Relaxed surfaces of Pd4CaAl (I4/mmm)

Miller indices refer to the conventional cell with roughly a = 4.1 Å, c = 22.8 Å. A slab's termination, or an adsorbate's site, needn't be the most stable one. Unless it was free, the lattice is the bulk crystal's, which may come from another functional.

A (001) slab (2 Al, 2 Ca and 8 Pd atoms), relaxed in r2SCAN with the first 4 atoms held:
12
Lattice="4.1308 0 0 0 4.1308 0 0 0 24.2634" pbc="T T F"
Pd 2.065 0 10.549
Pd 0 2.065 10.549
Pd 0 0 12.668
Ca 2.065 2.065 12.735
Pd 2.065 0 7.516
Pd 0 2.065 7.516
Al 0 0 9.011
Al 2.065 2.065 8.997
Pd 2.065 0 14.717
Pd 0 2.065 14.717
Pd 0 0 16.484
Ca 2.065 2.065 16.871

A (116) slab (10 Al, 10 Ca and 40 Pd atoms), relaxed in r2SCAN:
60
Lattice="5.8418 0 0 0 14.3494 0 0 0 24.7296" pbc="T T F"
Ca 2.921 3.877 7.44
Pd 1.419 1.238 7.633
Pd 4.423 1.238 7.633
Ca 0 8.821 7.573
Pd 0 3.841 7.754
Al 0 13.552 7.762
Al 2.921 13.627 7.778
Pd 1.425 6.34 7.861
Pd 4.417 6.34 7.861
Pd 2.921 8.94 7.966
Pd 1.499 11.497 7.977
Pd 4.343 11.497 7.977
Pd 2.921 2.034 9.914
Pd 1.461 13.815 9.903
Pd 4.381 13.815 9.903
Ca 0 2.078 10.039
Pd 1.511 4.508 10.019
Pd 4.331 4.508 10.019
Al 0 11.729 10.04
Ca 2.921 7.012 10.141
Pd 0 7.125 10.148
Al 2.921 11.701 10.053
Pd 1.441 9.626 10.269
Pd 4.401 9.626 10.269
Pd 1.467 12.02 12.135
Pd 4.375 12.02 12.135
Pd 0 0.248 12.303
Ca 2.921 0.308 12.375
Pd 1.46 2.755 12.365
Pd 4.381 2.755 12.365
Ca 0 5.202 12.354
Pd 2.921 5.262 12.427
Al 0 9.917 12.354
Al 2.921 9.943 12.375
Pd 1.454 7.84 12.594
Pd 4.388 7.84 12.594
Pd 1.48 10.234 14.461
Pd 4.361 10.234 14.461
Pd 2.921 12.735 14.581
Ca 0 12.848 14.588
Pd 1.41 1.002 14.711
Pd 4.432 1.002 14.711
Ca 2.921 3.433 14.691
Al 2.921 8.131 14.69
Al 0 8.159 14.676
Pd 0 3.476 14.816
Pd 1.46 6.045 14.827
Pd 4.382 6.045 14.827
Pd 1.422 8.363 16.753
Pd 4.42 8.363 16.753
Pd 0 10.92 16.763
Pd 1.496 13.52 16.868
Pd 4.346 13.52 16.868
Pd 2.921 1.669 16.975
Al 0 6.233 16.951
Al 2.921 6.308 16.968
Pd 1.502 4.273 17.097
Pd 4.34 4.273 17.097
Ca 2.921 11.039 17.157
Ca 0 1.633 17.289

A (101) slab (12 Al, 12 Ca and 48 Pd atoms), relaxed in r2SCAN:
72
Lattice="8.2616 0 0 -2.0654 11.5493 0 0 0 27.2126" pbc="T T F"
Ca 4.176 1.828 7.945
Ca -0.044 1.856 7.943
Pd 6.161 4.186 8.322
Pd 2.094 4.148 8.355
Al 0.004 5.569 8.375
Al 4.122 5.701 8.4
Pd 4.13 8.522 8.728
Pd 1.989 6.958 8.769
Pd 6.269 6.952 8.778
Pd -0.001 8.798 9.024
Pd 4.137 11.042 9.26
Pd -1.402 11.093 9.322
Pd 1.411 11.085 9.331
Pd 2.071 1.811 9.861
Pd 6.191 1.989 9.92
Pd 0.027 3.751 10.275
Pd 4.105 3.779 10.28
Al 6.203 5.23 10.58
Al 2.059 5.263 10.583
Pd -0.007 6.721 10.846
Pd 4.137 6.703 10.85
Ca 2.145 8.907 11.07
Ca 6.116 8.917 11.067
Pd 0.002 10.767 11.718
Ca -0.003 1.163 11.835
Ca 4.134 1.169 11.837
Pd 4.129 10.817 11.873
Pd 2.064 3.372 12.321
Pd 6.198 3.38 12.346
Al 0.002 4.879 12.58
Al 4.128 4.885 12.595
Pd 2.066 6.373 12.888
Pd 6.195 6.369 12.885
Pd -0.002 8.353 13.179
Pd 4.132 8.366 13.251
Pd 2.065 10.441 13.606
Pd 6.196 10.441 13.606
Pd 2.064 0.967 13.961
Pd 6.198 0.98 14.033
Pd 0.001 2.964 14.327
Pd 4.13 2.96 14.325
Al 2.068 4.449 14.618
Al 6.194 4.454 14.633
Pd -0.002 5.953 14.867
Pd 4.132 5.961 14.892
Pd 0.002 10.065 15.34
Ca 2.063 8.164 15.376
Ca 6.199 8.171 15.377
Pd 4.129 10.115 15.495
Ca 0.08 0.416 16.146
Ca 4.051 0.426 16.142
Pd 2.059 2.63 16.363
Pd 6.203 2.612 16.367
Al -0.007 4.103 16.632
Al 4.137 4.07 16.63
Pd 2.091 5.554 16.933
Pd 6.169 5.582 16.937
Pd 0.005 7.344 17.293
Pd 4.125 7.522 17.351
Pd 2.719 9.797 17.881
Pd 5.532 9.79 17.891
Pd -0.006 9.84 17.952
Pd 6.197 0.535 18.189
Pd -0.072 2.381 18.435
Pd 4.207 2.375 18.444
Pd 2.067 0.811 18.485
Al 2.074 3.632 18.813
Al 6.192 3.764 18.838
Pd 0.035 5.148 18.89
Pd 4.102 5.186 18.858
Ca 2.02 7.506 19.267
Ca 6.24 7.477 19.269

A (118) slab (12 Al, 12 Ca and 48 Pd atoms), relaxed in r2SCAN with the first 27 atoms held:
72
Lattice="5.8418 0 0 2.9209 16.2981 0 0 0 26.7375" pbc="T T F"
Pd 5.842 13.534 11.082
Al 5.842 1.85 11.636
Pd 4.381 16.059 11.583
Pd 7.302 16.059 11.583
Al 2.921 1.885 11.672
Pd 1.46 3.973 11.725
Pd 4.381 3.973 11.725
Pd 5.842 6.498 12.226
Ca 2.921 6.545 12.274
Pd 4.381 8.969 12.672
Pd 7.302 8.969 12.672
Pd 2.921 11.44 13.118
Ca 5.842 11.394 13.07
Pd 4.381 13.965 13.619
Pd 7.302 13.965 13.619
Al 2.921 16.089 13.708
Al 5.842 16.054 13.673
Pd 1.46 1.88 13.761
Pd 4.381 1.88 13.761
Pd 2.921 4.404 14.263
Ca 5.842 4.451 14.31
Pd 1.46 6.875 14.709
Pd 4.381 6.875 14.709
Ca 2.921 9.3 15.107
Pd 5.842 9.346 15.155
Pd 4.381 11.871 15.656
Pd 7.302 11.871 15.656
Pd 1.467 4.086 7.555
Pd 4.375 4.086 7.555
Al 5.842 6.14 7.633
Al 2.921 6.168 7.663
Pd 4.417 8.145 7.773
Pd 7.266 8.145 7.773
Ca 2.921 10.765 7.954
Pd 5.842 10.685 8.268
Pd 4.407 13.119 8.716
Pd 7.276 13.119 8.716
Ca 5.842 15.596 8.772
Pd 2.921 15.636 9.193
Pd 1.432 1.833 9.541
Pd 4.41 1.833 9.541
Al 2.921 3.921 9.606
Al 5.842 3.97 9.621
Pd 1.461 6.069 9.778
Pd 4.38 6.069 9.778
Pd 2.921 8.612 10.138
Ca 5.842 8.631 10.272
Pd 4.335 11.028 10.622
Pd 7.349 11.028 10.622
Ca 2.921 13.476 11.086
Al 2.921 13.95 15.745
Al 5.842 14.001 15.736
Pd 4.349 16.08 15.817
Pd 7.334 16.08 15.817
Ca 2.921 2.35 16.288
Pd 5.842 2.288 16.379
Pd 1.525 4.859 16.681
Pd 4.316 4.859 16.681
Pd 2.921 7.285 17.164
Ca 5.842 7.208 17.391
Pd 4.334 9.767 17.611
Pd 7.349 9.767 17.611
Al 5.842 11.718 17.765
Al 2.921 11.786 17.799
Pd 4.42 13.837 17.834
Pd 7.264 13.837 17.834
Pd 5.842 16.253 18.181
Ca 5.842 0.006 18.695
Pd 1.547 2.326 18.709
Pd 4.295 2.326 18.709
Pd 5.842 4.465 18.806
Ca 2.921 4.977 19.178
